Relaxed point defects in Ta2O5 (I41/amd)

Each is one defect in a periodic cell, named by the atoms that it adds and removes. Nearby atoms may have rearranged, and its site needn't be the most stable one. Unless it was free, the lattice is the bulk crystal's, which may come from another functional.

O in place of one Ta atom (O91Ta35, charge -2, atomic moments summing to 0.9 μB), loosely relaxed in r2SCAN:
126
Lattice="11.5537 0 0 0 11.5537 0 5.7769 5.7769 13.0221" pbc="T T T"
O 11.556 3.905 0.029
O 11.555 7.673 0.007
O 3.836 11.528 0.001
O 7.752 11.549 0.029
O 10.454 0.541 0.793
O 9.794 11.526 1.78
O 1.78 11.606 1.79
Ta 3.845 3.861 1.897
O 5.786 3.879 1.906
Ta 7.71 3.871 1.887
O 1.949 4.001 1.895
O 9.616 3.967 1.9
O 1.941 7.657 1.881
Ta 3.837 7.729 1.898
Ta 7.7 7.722 1.89
O 9.612 7.696 1.889
O 5.782 7.785 1.905
Ta 3.505 11.573 1.916
O 5.73 11.597 1.899
Ta 7.49 11.575 1.923
Ta 11.558 3.89 1.972
Ta 11.545 7.766 1.962
O 7.763 1.944 2.396
O 3.798 1.963 2.425
O 3.912 5.807 2.44
O 7.672 5.807 2.44
O 3.787 9.644 2.429
O 7.755 9.669 2.407
O 11.579 2.094 2.544
O 11.544 5.828 2.508
O 11.581 9.562 2.533
O 7.789 11.586 4.043
O 3.909 3.88 4.082
O 7.696 3.877 4.081
O 11.567 3.961 4.136
O 3.902 7.733 4.083
O 7.699 7.736 4.082
O 11.562 7.694 4.122
O 3.779 11.584 4.077
Ta 11.612 9.714 4.472
O 11.585 11.599 4.467
Ta 11.619 13.475 4.483
Ta 3.88 5.79 4.595
Ta 7.729 5.789 4.609
Ta 11.582 5.822 4.64
Ta 3.894 9.644 4.605
Ta 7.766 9.634 4.614
O 9.647 9.643 4.632
O 5.812 9.743 4.552
Ta 3.897 13.49 4.608
O 5.814 13.485 4.554
Ta 7.775 13.501 4.615
O 9.652 13.592 4.63
O 13.531 2.067 4.658
O 5.8 5.849 4.659
O 9.624 5.844 4.675
O 13.52 5.846 4.656
O 13.528 9.614 4.663
O 3.87 5.735 6.511
O 7.701 5.733 6.527
O 11.566 9.473 6.502
O 3.942 9.624 6.517
O 7.689 9.606 6.517
O 3.933 13.43 6.517
O 7.702 13.445 6.515
O 11.573 13.623 6.51
O 11.569 5.769 6.569
Ta 11.568 9.598 8.328
Ta 11.572 13.473 8.335
O 3.87 3.822 8.431
O 7.672 3.821 8.448
Ta 3.818 5.742 8.396
Ta 7.724 5.738 8.414
Ta 11.547 5.757 8.436
O 3.847 7.668 8.41
O 7.687 7.666 8.425
Ta 3.878 9.593 8.414
Ta 7.71 9.589 8.421
O 7.661 11.517 8.437
O 11.57 11.534 8.411
Ta 3.881 13.444 8.415
Ta 7.714 13.44 8.422
O 3.873 11.52 8.467
O 11.555 3.839 8.58
O 11.554 7.674 8.576
O 9.618 5.747 8.93
O 13.475 5.745 8.939
O 9.631 9.613 8.914
O 13.497 9.6 8.92
O 9.636 13.442 8.909
O 5.788 13.459 8.935
O 13.5 13.457 8.922
O 5.767 5.773 8.971
O 5.786 9.547 8.962
O 7.698 5.77 10.621
O 15.388 5.76 10.553
O 15.433 9.549 10.617
O 7.701 9.56 10.614
O 11.568 9.633 10.638
O 7.714 13.434 10.6
O 11.57 13.424 10.638
O 15.433 13.476 10.613
O 11.56 5.743 10.675
Ta 5.746 5.742 11.043
Ta 13.47 5.742 11.148
O 9.641 7.672 11.061
O 13.506 7.67 11.107
Ta 9.653 9.589 11.114
Ta 13.478 9.594 11.104
O 5.794 11.509 11.079
O 9.594 11.519 11.089
O 13.57 11.523 11.085
Ta 9.652 13.443 11.114
Ta 13.482 13.442 11.108
O 5.869 15.383 11.118
O 9.613 15.372 11.058
O 13.522 15.379 11.118
Ta 9.622 5.741 11.16
Ta 5.786 9.599 11.183
Ta 5.79 13.446 11.165
O 5.801 7.613 11.365
O 9.647 9.581 13.012
O 13.471 9.613 13.008
O 13.464 13.444 13.009
O 9.653 13.474 13.01
O 16.737 16.852 12.97

O in place of one Ta atom (O91Ta35, charge -4, atomic moments summing to 0.9 μB), loosely relaxed in r2SCAN:
126
Lattice="11.5537 0 0 0 11.5537 0 5.7769 5.7769 13.0221" pbc="T T T"
O 7.887 11.556 0.038
O 1.967 3.97 1.84
O 1.967 7.582 1.839
Ta 11.588 3.845 1.946
Ta 3.874 3.852 1.87
O 5.802 3.857 1.866
Ta 7.736 3.858 1.867
O 9.634 3.896 1.857
Ta 3.873 7.701 1.869
O 5.801 7.695 1.866
Ta 7.735 7.696 1.866
O 9.633 7.656 1.857
Ta 11.587 7.708 1.947
Ta 3.55 11.554 1.909
O 5.769 11.552 1.862
Ta 7.546 11.553 1.9
O 1.83 11.553 2.048
O 9.727 11.554 2.136
O 3.83 1.945 2.4
O 7.72 1.931 2.396
O 3.925 5.777 2.415
O 7.7 5.777 2.416
O 3.83 9.608 2.399
O 7.72 9.622 2.396
O 11.638 2.054 2.484
O 11.552 5.776 2.477
O 11.637 9.498 2.487
O 10.476 11.553 3.228
O 3.892 3.865 4.055
O 7.685 3.858 4.065
O 11.533 3.898 4.093
O 3.89 7.688 4.055
O 7.685 7.695 4.064
O 11.533 7.654 4.093
O 3.798 11.553 4.097
O 7.706 11.552 4.068
Ta 11.486 9.782 4.401
Ta 11.487 13.325 4.398
O 5.761 9.623 4.547
O 5.761 13.48 4.548
O 13.472 2.058 4.566
Ta 3.846 5.777 4.593
O 5.784 5.777 4.648
Ta 7.703 5.777 4.614
O 9.61 5.776 4.643
Ta 11.547 5.776 4.622
O 13.499 5.776 4.615
O 13.471 9.493 4.566
Ta 3.772 9.617 4.581
Ta 7.657 9.613 4.598
O 9.594 9.557 4.637
Ta 3.774 13.49 4.581
Ta 7.659 13.492 4.598
O 9.594 13.547 4.637
O 11.869 11.553 5.003
O 11.538 13.753 6.449
O 3.831 5.777 6.502
O 7.719 5.777 6.515
O 11.537 9.356 6.45
O 3.859 9.625 6.486
O 7.646 9.629 6.496
O 3.861 13.483 6.486
O 7.647 13.478 6.496
O 11.571 5.778 6.56
Ta 11.557 13.505 8.249
Ta 11.557 9.606 8.251
O 11.58 11.555 8.279
O 3.823 3.848 8.406
O 7.77 3.848 8.406
Ta 3.878 5.778 8.407
Ta 7.694 5.777 8.427
Ta 11.563 5.778 8.442
O 3.823 7.706 8.405
O 7.77 7.707 8.405
Ta 3.858 9.628 8.389
Ta 7.703 9.627 8.402
O 3.843 11.554 8.393
O 7.757 11.554 8.39
Ta 3.858 13.481 8.39
Ta 7.703 13.48 8.402
O 11.587 3.864 8.586
O 11.586 7.693 8.587
O 5.786 5.777 8.768
O 9.647 5.778 8.948
O 5.785 9.634 8.864
O 9.653 9.639 8.883
O 13.481 9.637 8.892
O 5.785 13.475 8.865
O 9.653 13.47 8.882
O 13.481 13.472 8.891
O 13.493 5.778 8.976
O 7.711 5.777 10.59
O 15.412 5.779 10.574
O 7.718 9.637 10.564
O 15.409 9.627 10.564
O 11.568 9.671 10.607
O 11.568 13.44 10.606
O 7.718 13.471 10.564
O 15.409 13.483 10.564
O 11.574 5.778 10.699
O 5.795 7.729 10.975
O 5.78 11.554 11.004
O 5.795 15.379 10.978
Ta 9.617 5.779 11.131
Ta 13.516 5.778 11.128
O 9.634 7.71 11.07
O 13.494 7.706 11.137
Ta 5.786 9.615 11.134
Ta 9.662 9.631 11.075
Ta 13.473 9.633 11.074
O 9.604 11.555 11.081
O 13.531 11.555 11.092
Ta 5.786 13.492 11.134
Ta 9.662 13.481 11.074
Ta 13.472 13.477 11.073
O 9.634 15.4 11.07
O 13.496 15.405 11.137
Ta 5.767 5.777 11.257
O 9.518 5.777 13.011
O 17.212 5.777 12.982
O 5.789 9.638 13.002
O 9.668 9.618 12.981
O 13.483 9.647 12.987
O 5.788 13.47 13.002
O 9.668 13.492 12.98
O 13.482 13.464 12.986

Ta in place of one O atom (O89Ta37, charge +1), loosely relaxed in r2SCAN:
126
Lattice="11.5537 0 0 0 11.5537 0 5.7769 5.7769 13.0221" pbc="T T T"
O 7.704 3.85 0.008
O 3.887 3.854 0.006
O 3.889 7.7 0.006
O 7.704 7.707 0.008
O 5.797 11.549 1.765
O 9.634 3.77 1.948
O 1.943 3.867 1.912
Ta 3.859 3.857 1.898
Ta 7.713 3.859 1.892
Ta 11.562 3.854 1.889
O 1.943 7.684 1.912
Ta 3.859 7.697 1.898
Ta 7.714 7.697 1.892
Ta 11.563 7.699 1.889
O 1.994 11.551 1.937
Ta 3.893 11.554 1.893
Ta 7.661 11.556 1.869
Ta 11.682 11.553 1.913
O 5.792 3.825 1.977
O 5.792 7.729 1.979
O 9.635 7.781 1.951
O 9.66 11.553 1.979
O 3.885 1.918 2.424
O 11.673 1.938 2.401
O 3.877 5.777 2.425
O 7.728 5.778 2.396
O 11.541 5.776 2.402
O 3.883 9.634 2.425
O 11.672 9.613 2.401
O 7.699 1.9 2.457
O 7.702 9.655 2.458
Ta 9.819 11.552 4.003
O 3.761 3.833 4.105
O 7.718 3.865 4.099
O 11.526 3.865 4.074
O 3.759 7.719 4.108
O 7.718 7.69 4.1
O 11.53 7.686 4.075
O 4.051 11.554 4.074
O 7.575 11.557 4.153
O 13.504 9.915 4.523
O 13.503 13.198 4.523
O 5.753 2.062 4.647
Ta 3.809 5.776 4.613
O 5.748 5.774 4.552
Ta 7.671 5.778 4.635
O 9.599 5.775 4.584
Ta 11.515 5.775 4.615
O 13.451 5.772 4.578
O 5.754 9.492 4.643
Ta 3.851 9.634 4.609
Ta 7.62 9.564 4.645
O 9.637 9.626 4.629
Ta 11.672 9.589 4.622
Ta 3.848 13.471 4.609
Ta 7.616 13.547 4.647
O 9.632 13.477 4.626
Ta 11.668 13.514 4.619
O 3.842 5.777 6.505
O 7.664 5.778 6.517
O 11.531 5.778 6.513
O 3.799 9.628 6.498
O 7.721 9.631 6.515
O 11.616 9.604 6.521
O 3.797 13.477 6.499
O 7.721 13.48 6.516
O 11.611 13.501 6.519
O 3.845 3.849 8.415
O 7.699 3.85 8.405
O 11.549 3.853 8.442
Ta 3.844 5.777 8.409
Ta 7.685 5.778 8.431
Ta 11.54 5.778 8.416
O 3.845 7.704 8.415
O 7.7 7.705 8.405
O 11.549 7.702 8.444
Ta 3.847 9.628 8.41
Ta 7.707 9.628 8.443
Ta 11.561 9.628 8.417
O 3.857 11.554 8.413
O 7.7 11.555 8.394
O 11.542 11.554 8.427
Ta 3.846 13.48 8.41
Ta 7.706 13.482 8.444
Ta 11.56 13.482 8.415
O 5.765 5.778 8.931
O 9.617 5.778 8.936
O 13.473 5.778 8.935
O 5.773 9.628 8.923
O 9.631 9.63 8.933
O 13.482 9.634 8.946
O 5.772 13.481 8.923
O 9.631 13.481 8.934
O 13.481 13.475 8.945
O 7.691 5.776 10.602
O 11.545 5.776 10.61
O 15.394 5.777 10.59
O 7.704 9.632 10.592
O 11.555 9.634 10.604
O 15.402 9.624 10.595
O 7.704 13.475 10.593
O 11.555 13.474 10.605
O 15.401 13.483 10.596
Ta 5.753 5.777 11.141
Ta 9.614 5.778 11.119
Ta 13.477 5.777 11.109
O 5.79 7.706 11.089
O 9.617 7.707 11.101
O 13.462 7.704 11.117
Ta 5.771 9.627 11.117
Ta 9.638 9.629 11.125
Ta 13.48 9.628 11.12
O 5.78 11.554 11.074
O 9.614 11.555 11.104
O 13.48 11.554 11.123
Ta 5.771 13.48 11.117
Ta 9.638 13.481 11.124
Ta 13.479 13.48 11.12
O 5.79 15.401 11.089
O 9.617 15.402 11.104
O 13.463 15.404 11.117
O 9.594 5.778 13.016
O 13.584 5.779 13.016
O 17.205 5.777 13.018
O 17.316 9.646 13.015
O 17.316 13.461 13.015

Ta in place of one O atom (O89Ta37, charge +3), relaxed in r2SCAN:
126
Lattice="11.5537 0 0 0 11.5537 0 5.7769 5.7769 13.0221" pbc="T T T"
O 3.846 3.79 0.049
O 3.844 7.764 0.049
O 5.822 7.717 1.849
O 5.822 3.837 1.851
O 9.668 3.833 1.877
O 1.965 3.85 1.923
Ta 7.749 3.859 1.926
Ta 11.6 3.868 1.89
O 1.965 7.704 1.923
Ta 7.749 7.697 1.926
O 9.667 7.721 1.875
Ta 11.6 7.686 1.89
O 1.967 11.554 1.909
Ta 3.893 11.554 1.901
O 5.817 11.555 1.922
Ta 7.743 11.554 1.907
O 9.668 11.554 1.875
Ta 11.596 11.554 1.853
Ta 3.897 3.85 1.967
Ta 3.896 7.705 1.967
O 7.742 1.927 2.424
O 11.592 1.928 2.398
O 3.902 5.777 2.439
O 7.739 5.778 2.432
O 11.576 5.777 2.416
O 3.893 9.637 2.45
O 7.742 9.628 2.424
O 11.592 9.626 2.397
O 3.892 1.918 2.45
O 11.582 11.553 4.02
O 3.898 3.852 4.098
O 7.727 3.853 4.071
O 11.58 3.854 4.075
O 3.899 7.702 4.097
O 7.728 7.702 4.071
O 11.579 7.699 4.075
O 3.872 11.554 4.103
O 7.757 11.554 4.083
Ta 11.586 9.641 4.519
Ta 11.585 13.466 4.519
Ta 3.878 5.777 4.63
O 5.803 5.777 4.602
Ta 7.727 5.777 4.623
O 9.653 5.777 4.608
Ta 11.579 5.777 4.609
O 13.508 5.776 4.587
Ta 3.883 9.638 4.604
O 5.814 9.622 4.623
Ta 7.737 9.634 4.615
O 9.666 9.59 4.614
O 13.509 9.589 4.613
Ta 3.882 13.469 4.605
O 5.813 13.486 4.624
Ta 7.736 13.475 4.614
O 9.665 13.517 4.615
O 13.508 13.516 4.614
O 3.86 5.776 6.53
O 7.706 5.778 6.525
O 11.583 5.777 6.519
O 3.882 9.62 6.512
O 7.752 9.657 6.527
O 11.592 9.875 6.454
O 11.588 13.235 6.454
O 3.879 13.486 6.513
O 7.749 13.451 6.527
Ta 11.62 9.531 8.258
Ta 11.614 13.578 8.258
Ta 3.824 5.774 8.415
Ta 7.702 5.776 8.414
Ta 11.514 5.78 8.41
Ta 3.868 9.626 8.378
Ta 7.705 9.641 8.412
Ta 3.862 13.475 8.379
Ta 7.698 13.467 8.411
O 7.856 3.83 8.454
O 15.312 3.848 8.5
O 11.355 3.858 8.459
O 7.856 7.723 8.456
O 11.344 7.698 8.455
O 15.316 7.704 8.5
O 3.813 11.552 8.457
O 7.623 11.554 8.504
O 5.766 5.776 8.894
O 13.411 5.78 8.929
O 5.777 9.581 8.892
O 13.444 9.638 8.875
O 5.773 13.529 8.89
O 13.441 13.464 8.876
O 9.607 5.775 8.974
O 9.73 9.961 9.008
O 9.731 13.146 9.007
Ta 11.083 11.553 10.091
O 7.655 5.777 10.605
O 11.526 5.778 10.622
O 15.343 5.777 10.595
O 7.653 9.552 10.597
O 11.495 9.552 10.647
O 15.347 9.728 10.614
O 15.346 13.377 10.614
O 7.651 13.555 10.594
O 11.492 13.555 10.652
O 12.934 11.553 10.911
O 5.759 11.554 11.024
Ta 5.759 5.779 11.1
Ta 9.614 5.777 11.128
Ta 13.461 5.776 11.128
O 5.621 7.708 11.067
O 9.519 7.677 11.073
O 13.399 7.72 11.095
Ta 5.755 9.629 11.127
Ta 13.502 9.566 11.149
Ta 5.753 13.482 11.127
Ta 13.5 13.54 11.149
O 5.62 15.4 11.066
O 9.517 15.43 11.075
O 13.399 15.387 11.09
Ta 9.511 9.53 11.222
Ta 9.508 13.577 11.223
O 9.376 11.554 11.259
O 5.837 5.776 12.984
O 9.674 5.778 13.02
O 13.495 5.775 13.005
O 5.833 9.652 13.004
O 13.556 9.741 12.994
O 13.555 13.369 12.994
O 5.833 13.458 13.003

Ta in place of one O atom (O89Ta37, charge +5), loosely relaxed in r2SCAN:
126
Lattice="11.5537 0 0 0 11.5537 0 5.7769 5.7769 13.0221" pbc="T T T"
O 3.871 3.831 0.002
O 3.904 7.697 0.008
O 7.746 7.668 0.009
O 11.527 7.792 0.017
Ta 10.481 9.747 0.616
O 9.729 11.335 1.444
O 1.883 11.656 1.548
O 9.726 8.143 1.711
Ta 3.891 3.84 1.889
Ta 7.745 3.843 1.88
Ta 11.583 3.807 1.872
O 9.647 3.856 1.914
O 1.982 7.611 1.874
Ta 3.966 7.709 1.894
Ta 7.743 7.711 1.906
O 5.857 7.802 1.895
Ta 3.837 11.562 1.871
O 5.759 11.579 1.904
Ta 7.592 11.585 1.889
O 5.81 3.831 1.969
O 1.938 3.869 1.966
Ta 11.728 7.529 2.018
Ta 11.695 11.595 2.129
O 11.678 9.547 2.262
O 3.835 1.911 2.397
O 7.807 1.908 2.391
O 11.463 1.932 2.406
O 11.461 5.708 2.424
O 3.93 5.785 2.383
O 7.805 5.813 2.378
O 3.797 9.645 2.357
O 7.726 9.68 2.371
O 3.883 7.721 4.041
O 7.772 7.727 4.035
O 3.809 11.539 4.02
O 7.765 11.559 4.026
O 3.865 3.837 4.091
O 7.727 3.844 4.082
O 11.566 3.812 4.138
O 11.553 7.659 4.07
O 11.592 11.473 4.082
O 13.477 5.806 4.468
O 5.799 9.644 4.523
O 9.673 9.634 4.474
O 13.473 9.587 4.52
O 5.791 13.385 4.541
O 13.475 13.386 4.523
Ta 3.851 5.779 4.551
O 5.798 5.814 4.562
Ta 7.714 5.783 4.568
O 9.652 5.79 4.569
Ta 3.867 9.64 4.603
Ta 7.726 9.655 4.6
O 9.653 13.374 4.604
Ta 3.86 13.479 4.606
Ta 7.715 13.491 4.623
Ta 11.558 5.701 4.663
Ta 11.569 9.537 4.725
Ta 11.563 13.503 4.698
O 3.773 5.784 6.445
O 7.764 5.793 6.464
O 11.598 5.756 6.524
O 3.853 9.681 6.495
O 7.749 9.658 6.495
O 3.848 13.477 6.506
O 7.701 13.483 6.518
O 11.548 9.569 6.558
O 11.599 13.514 6.555
Ta 3.748 5.802 8.321
Ta 7.762 5.788 8.33
O 3.903 3.879 8.425
O 7.625 3.87 8.429
Ta 11.53 5.782 8.416
O 3.869 7.711 8.396
O 7.633 7.701 8.443
Ta 7.7 9.643 8.401
Ta 3.849 9.655 8.4
O 11.539 11.556 8.412
Ta 3.848 13.51 8.403
Ta 7.701 13.498 8.413
O 11.505 3.85 8.462
O 11.529 7.704 8.458
Ta 11.548 9.636 8.488
O 3.928 11.576 8.492
O 7.58 11.565 8.493
Ta 11.551 13.488 8.465
O 5.756 5.797 8.887
O 9.61 5.782 8.914
O 13.446 5.761 8.906
O 9.599 9.646 8.943
O 13.49 9.647 8.941
O 5.766 9.566 8.996
O 5.769 13.547 9.033
O 9.598 13.467 8.955
O 13.495 13.505 8.96
O 15.369 5.823 10.524
O 7.666 5.708 10.603
O 11.54 5.76 10.588
O 7.659 9.559 10.621
O 15.433 9.562 10.623
O 11.543 9.66 10.62
O 11.555 13.468 10.63
O 7.647 13.588 10.67
O 15.447 13.561 10.653
Ta 5.752 5.873 10.816
Ta 9.63 5.768 11.122
Ta 13.439 5.813 11.105
O 9.566 7.692 11.059
O 13.486 7.716 11.073
Ta 5.773 9.533 11.123
Ta 9.607 9.622 11.133
Ta 13.487 9.651 11.128
O 9.505 11.552 11.087
O 13.584 11.567 11.081
Ta 5.772 13.297 11.115
Ta 9.616 13.478 11.137
Ta 13.479 13.494 11.131
O 9.6 15.4 11.08
O 5.777 11.505 11.169
O 13.584 15.422 11.187
O 5.757 7.579 11.489
O 5.504 15.827 11.91
O 9.737 5.775 13.002
O 13.416 5.822 13.008
O 13.47 9.63 13.016
O 5.809 9.667 13.015

Ta in place of one O atom (O89Ta37, charge +7), loosely relaxed in r2SCAN:
126
Lattice="11.5537 0 0 0 11.5537 0 5.7769 5.7769 13.0221" pbc="T T T"
O 7.81 3.785 0.012
O 0.08 3.86 0.005
O 3.95 3.859 0.004
O 11.355 7.896 0.032
O 8.384 8.215 0.005
Ta 9.907 9.428 0.715
O 9.981 11.355 1.307
O 5.994 7.842 1.632
O 1.896 11.478 1.616
O 2.088 7.712 1.752
Ta 7.66 11.592 1.821
Ta 3.988 3.826 1.882
Ta 7.839 3.773 1.869
Ta 11.681 3.794 1.876
Ta 7.811 7.59 1.946
Ta 4.06 7.698 1.865
O 9.817 7.764 1.918
Ta 3.882 11.537 1.852
O 5.86 11.466 1.894
O 5.9 3.744 1.99
O 2.029 3.787 1.982
O 9.746 3.85 1.992
Ta 11.851 7.517 1.982
O 11.471 9.562 2.086
O 8.226 9.688 2.063
Ta 11.717 11.588 2.216
O 7.804 5.74 2.316
O 3.935 9.619 2.343
O 3.912 1.868 2.375
O 7.928 1.862 2.396
O 11.574 1.896 2.43
O 11.676 5.696 2.394
O 4.013 5.778 2.356
O 7.781 7.755 3.916
O 3.974 7.704 3.997
O 11.712 7.682 3.999
O 3.899 11.518 4.008
O 7.865 11.478 3.979
O 3.951 3.823 4.086
O 7.822 3.81 4.128
O 11.638 11.459 4.115
O 11.629 3.829 4.165
O 2.002 9.594 4.429
O 1.999 5.811 4.507
O 5.885 5.831 4.499
O 9.712 5.885 4.472
O 9.759 9.547 4.549
O 5.902 9.618 4.458
O 5.887 13.34 4.515
O 13.553 13.354 4.523
Ta 7.783 5.716 4.6
Ta 3.928 5.765 4.554
Ta 3.964 9.626 4.58
O 9.749 13.328 4.616
Ta 7.815 13.434 4.632
Ta 3.956 13.457 4.589
Ta 11.623 5.724 4.659
Ta 7.825 9.646 4.674
Ta 11.677 9.517 4.761
Ta 11.664 13.54 4.755
O 3.902 5.807 6.442
O 7.789 5.784 6.473
O 11.563 5.789 6.511
O 3.914 9.685 6.473
O 7.769 9.658 6.523
O 7.763 13.424 6.516
O 3.937 13.476 6.489
O 11.724 9.557 6.577
O 11.71 13.569 6.594
Ta 15.224 5.822 8.317
O 7.495 3.853 8.371
O 15.248 3.884 8.394
Ta 7.625 5.784 8.364
Ta 11.412 5.789 8.414
O 7.474 7.694 8.414
O 11.369 7.731 8.442
O 15.263 7.739 8.387
Ta 3.798 9.673 8.382
O 11.393 11.574 8.358
Ta 3.827 13.526 8.38
Ta 7.663 13.493 8.409
O 11.382 3.863 8.458
Ta 7.641 9.644 8.453
Ta 11.5 9.642 8.509
O 3.786 11.593 8.484
O 7.463 11.559 8.486
Ta 11.507 13.489 8.505
O 9.468 5.786 8.944
O 13.325 5.827 8.877
O 5.624 5.745 8.965
O 5.669 9.574 9.018
O 9.525 9.651 8.958
O 13.421 9.72 9.001
O 5.7 13.546 9.041
O 9.532 13.48 8.97
O 13.444 13.482 9.044
O 15.227 5.857 10.476
O 11.408 5.841 10.564
O 7.569 9.555 10.613
O 15.347 9.63 10.644
O 11.474 9.736 10.623
O 11.497 13.462 10.64
O 15.399 13.619 10.624
O 7.506 5.662 10.651
O 7.563 13.61 10.688
Ta 5.588 5.813 10.933
Ta 13.331 5.924 11.048
Ta 9.513 5.797 11.116
O 9.401 7.717 11.093
O 13.291 7.803 11.116
Ta 5.705 9.503 11.139
Ta 9.558 9.656 11.142
Ta 13.441 9.766 11.148
O 9.342 11.563 11.093
Ta 5.72 13.275 11.118
Ta 9.575 13.497 11.136
Ta 13.474 13.625 11.107
O 9.493 15.416 11.126
O 13.276 15.495 11.086
O 5.703 11.499 11.231
O 13.403 11.686 11.423
O 5.606 7.559 11.501
O 16.655 15.925 12.153
O 9.751 5.817 13.006
O 13.554 5.815 12.963
O 9.741 13.436 13.008

Ta in place of one O atom (O89Ta37, charge +2, atomic moments summing to 0.7 μB), loosely relaxed in r2SCAN:
126
Lattice="11.5537 0 0 0 11.5537 0 5.7769 5.7769 13.0221" pbc="T T T"
O 3.848 0.002 0.005
O 7.701 3.859 0.003
O 7.702 7.7 0.004
O 11.344 11.554 0.028
O 5.808 11.547 1.82
Ta 7.642 11.556 1.808
O 1.935 3.822 1.92
O 9.629 3.758 1.949
Ta 3.853 3.855 1.885
Ta 7.707 3.861 1.88
Ta 11.554 3.855 1.872
O 1.935 7.725 1.922
Ta 3.854 7.697 1.884
Ta 7.708 7.695 1.881
Ta 11.555 7.697 1.874
O 1.97 11.548 1.914
Ta 3.881 11.553 1.895
Ta 11.682 11.552 1.885
O 5.786 3.8 1.976
O 5.786 7.749 1.978
O 9.63 7.789 1.954
O 9.642 11.547 2.244
O 3.878 1.91 2.41
O 7.71 1.885 2.446
O 11.633 1.917 2.405
O 3.861 5.776 2.41
O 7.72 5.777 2.382
O 11.543 5.774 2.377
O 3.878 9.64 2.412
O 11.632 9.632 2.409
O 7.711 9.667 2.449
O 3.772 3.829 4.1
O 7.715 3.865 4.088
O 11.527 3.877 4.055
O 3.772 7.719 4.103
O 7.71 7.686 4.09
O 11.533 7.666 4.055
O 4.029 11.553 4.059
Ta 9.857 11.545 4.163
O 7.673 11.556 4.192
O 5.749 5.768 4.533
O 13.511 9.909 4.499
O 13.508 13.198 4.497
Ta 3.808 5.775 4.602
Ta 7.667 5.778 4.631
O 9.596 5.773 4.568
Ta 11.511 5.773 4.608
O 13.452 5.767 4.575
O 5.761 9.533 4.618
Ta 7.621 9.549 4.633
Ta 11.696 9.536 4.637
Ta 3.854 9.629 4.603
Ta 3.849 13.474 4.604
O 5.759 13.572 4.618
Ta 7.615 13.562 4.635
Ta 11.69 13.56 4.63
O 9.648 9.594 4.688
O 9.642 13.489 4.69
O 3.855 5.779 6.493
O 7.661 5.779 6.512
O 11.521 5.779 6.505
O 3.805 9.625 6.491
O 7.695 9.62 6.508
O 11.652 9.588 6.525
O 3.803 13.483 6.491
O 7.689 13.498 6.51
O 11.649 13.518 6.522
O 3.841 3.854 8.408
O 7.695 3.856 8.409
O 11.553 3.857 8.442
Ta 3.855 5.779 8.392
Ta 7.687 5.78 8.425
Ta 11.528 5.779 8.405
O 3.841 7.704 8.41
O 7.695 7.704 8.408
O 11.554 7.7 8.446
Ta 3.848 9.629 8.403
Ta 7.703 9.629 8.431
Ta 11.563 9.628 8.425
O 3.857 11.556 8.408
O 7.7 11.557 8.385
O 11.534 11.555 8.405
Ta 3.847 13.482 8.404
Ta 7.702 13.485 8.432
Ta 11.562 13.484 8.421
O 5.767 5.78 8.949
O 9.614 5.78 8.939
O 13.475 5.779 8.938
O 5.77 9.623 8.924
O 9.629 9.626 8.925
O 13.485 9.634 8.95
O 5.769 13.49 8.926
O 9.629 13.487 8.925
O 13.484 13.478 8.949
O 7.687 5.779 10.613
O 11.546 5.777 10.604
O 15.399 5.779 10.57
O 7.701 9.63 10.584
O 11.555 9.637 10.597
O 15.402 9.615 10.59
O 7.701 13.48 10.585
O 11.555 13.475 10.597
O 15.402 13.496 10.591
Ta 5.749 5.778 11.128
Ta 9.615 5.779 11.117
Ta 13.479 5.779 11.056
O 5.796 7.701 11.134
O 9.62 7.706 11.11
O 13.452 7.699 11.15
Ta 5.772 9.631 11.107
Ta 9.633 9.632 11.115
Ta 13.483 9.631 11.115
O 5.777 11.556 11.076
O 9.612 11.556 11.09
O 13.484 11.556 11.127
Ta 5.771 13.479 11.109
Ta 9.633 13.481 11.114
Ta 13.481 13.481 11.115
O 5.796 15.41 11.134
O 9.62 15.406 11.112
O 13.454 15.413 11.152
O 13.679 5.781 13.014
O 9.654 9.643 13.02
O 17.316 9.658 13.008
O 9.655 13.467 13.02
O 17.315 13.453 13.01
